Relaxed structures: P-3m1 PdTe2(0001) on R3m ZrCl2(0001)

3 cells of PdTe2(0001) on 4 of ZrCl2(0001), with [01-10] along [1-210]; the film is strained by −3.5% and −3.5% in the plane and +4.8% along its normal. The learned potential PET-MAD placed the film on the substrate, for up to three pairs of terminations. DFT then relaxed up to 6 Å on each side of the interface, with the rest of the substrate held and the rest of the film rigid, and the same atoms of each slab alone.

The interface (32 Cl, 9 Pd, 18 Te and 16 Zr atoms), relaxed in r2SCAN+rVV10:
75
Lattice="6.7778 0 0 -3.3889 5.8697 0 0 0 53.76" pbc="T T F"
Cl 1.695 0.977 6.847
Cl 5.084 0.977 6.847
Cl 0 3.912 6.847
Cl 3.389 3.912 6.847
Zr -0.001 0 8.564
Zr 3.388 0 8.564
Zr -1.695 2.935 8.564
Zr 1.694 2.935 8.564
Cl 1.695 0.978 10.277
Cl 5.083 0.978 10.277
Cl 0 3.913 10.277
Cl 3.389 3.913 10.277
Cl 0 0 13.301
Cl 3.389 0 13.301
Cl -1.694 2.935 13.301
Cl 1.694 2.935 13.301
Zr 0 1.957 15.015
Zr 3.389 1.957 15.015
Zr -1.694 4.891 15.015
Zr 1.694 4.891 15.015
Cl 0 0 16.729
Cl 3.389 0 16.729
Cl -1.694 2.935 16.729
Cl 1.694 2.935 16.729
Cl 0 1.957 19.775
Cl 3.389 1.957 19.775
Cl -1.694 4.891 19.775
Cl 1.694 4.891 19.775
Zr 1.694 0.978 21.489
Zr 5.083 0.978 21.489
Zr 0 3.913 21.489
Zr 3.389 3.913 21.489
Cl 0 1.957 23.203
Cl 3.389 1.957 23.203
Cl -1.694 4.891 23.203
Cl 1.694 4.891 23.203
Cl 1.71 0.986 26.234
Cl 5.1 0.988 26.236
Cl 0.016 3.922 26.235
Cl 3.406 3.921 26.235
Zr 0.014 0.006 27.947
Zr 3.406 0.009 27.947
Zr 1.711 2.945 27.948
Zr -1.678 2.946 27.951
Cl 1.706 0.984 29.638
Cl 5.099 0.99 29.66
Cl 0.02 3.925 29.662
Cl 3.406 3.919 29.664
Te 1.954 1.194 33.194
Te -1.447 3.142 33.166
Te 1.95 5.096 33.166
Pd -0.313 1.189 34.634
Pd 3.081 3.149 34.641
Pd -0.308 5.098 34.632
Te 4.209 1.191 36.061
Te 0.822 3.148 36.063
Te -2.564 5.109 36.062
Te 1.936 1.165 38.539
Te -1.453 3.121 38.539
Te 1.936 5.078 38.539
Pd -0.323 1.166 39.995
Pd 3.066 3.123 39.995
Pd -0.323 5.079 39.995
Te 4.197 1.167 41.451
Te 0.808 3.124 41.451
Te -2.581 5.08 41.451
Te 1.934 1.158 43.982
Te -1.455 3.115 43.982
Te 1.934 5.071 43.982
Pd -0.324 1.159 45.413
Pd 3.065 3.115 45.413
Pd -0.324 5.072 45.413
Te 4.194 1.159 46.876
Te 0.805 3.115 46.876
Te -2.584 5.072 46.876

The strained slab of P-3m1 PdTe2(0001) alone (9 Pd and 18 Te atoms), relaxed in r2SCAN+rVV10:
27
Lattice="6.7778 0 0 -3.3889 5.8697 0 0 0 26.88" pbc="T T F"
Te 1.951 1.189 6.558
Te -1.438 3.145 6.558
Te 1.951 5.102 6.558
Pd -0.309 1.189 8.021
Pd 3.08 3.145 8.021
Pd -0.309 5.102 8.021
Te 4.208 1.188 9.452
Te 0.819 3.144 9.452
Te -2.57 5.101 9.452
Te 1.948 1.188 11.986
Te -1.441 3.144 11.986
Te 1.948 5.101 11.986
Pd -0.311 1.189 13.441
Pd 3.078 3.146 13.441
Pd -0.311 5.102 13.441
Te 4.209 1.19 14.897
Te 0.82 3.147 14.897
Te -2.568 5.103 14.897
Te 1.947 1.181 17.428
Te -1.442 3.138 17.428
Te 1.947 5.094 17.428
Pd -0.312 1.182 18.86
Pd 3.077 3.139 18.86
Pd -0.312 5.095 18.86
Te 4.206 1.182 20.322
Te 0.817 3.138 20.322
Te -2.571 5.095 20.322
